Relaxed point defects in Pt2TeSb3 (P21)

Each is one defect in a periodic cell, named by the atoms that it adds and removes. Nearby atoms may have rearranged, and its site needn't be the most stable one. Unless it was free, the lattice is the bulk crystal's, which may come from another functional.

One interstitial H atom (HPt12Sb18Te6), relaxed in r2SCAN+rVV10 with the lattice free:
37
Lattice="6.5344 6.5342 -0.0151 -0.029 6.5366 6.5369 6.487 -6.5138 6.4963" pbc="T T T"
Te 2.477 2.474 0.798
Pt 3.301 0.023 1.643
Pt 6.528 3.317 1.593
Sb 4.14 4.119 2.445
Sb 5.757 7.395 2.412
Sb 2.465 0.848 4.048
Sb 0.877 4.114 4.034
Sb 7.345 4.124 4.033
Pt 6.578 0.039 4.839
Pt 3.299 3.26 4.834
Pt 9.803 3.29 4.792
Pt 6.59 6.59 4.844
Sb 5.713 -4.042 5.657
Te 4.132 -0.806 5.704
Te 10.638 -0.798 5.734
Sb 5.745 2.467 5.67
Te 4.139 5.734 5.696
Sb 5.748 9.03 5.656
Te 8.909 2.459 7.243
Sb 7.325 -0.768 7.318
Te 2.422 2.502 7.314
Sb 0.824 5.751 7.337
Sb 7.361 5.75 7.298
Pt 6.516 -3.234 8.092
Pt 6.497 3.336 8.115
Pt 9.779 6.584 8.136
Pt 9.78 0.03 8.153
Sb 5.705 0.915 8.936
Sb 5.741 7.388 8.936
Sb 4.094 4.14 8.959
Sb 10.713 4.216 9.03
H 11.749 5.221 10.074
Sb 8.943 0.876 10.543
Sb 7.324 4.126 10.553
Sb 8.965 7.386 10.561
Pt 6.556 0.079 11.387
Pt 9.751 3.274 11.362
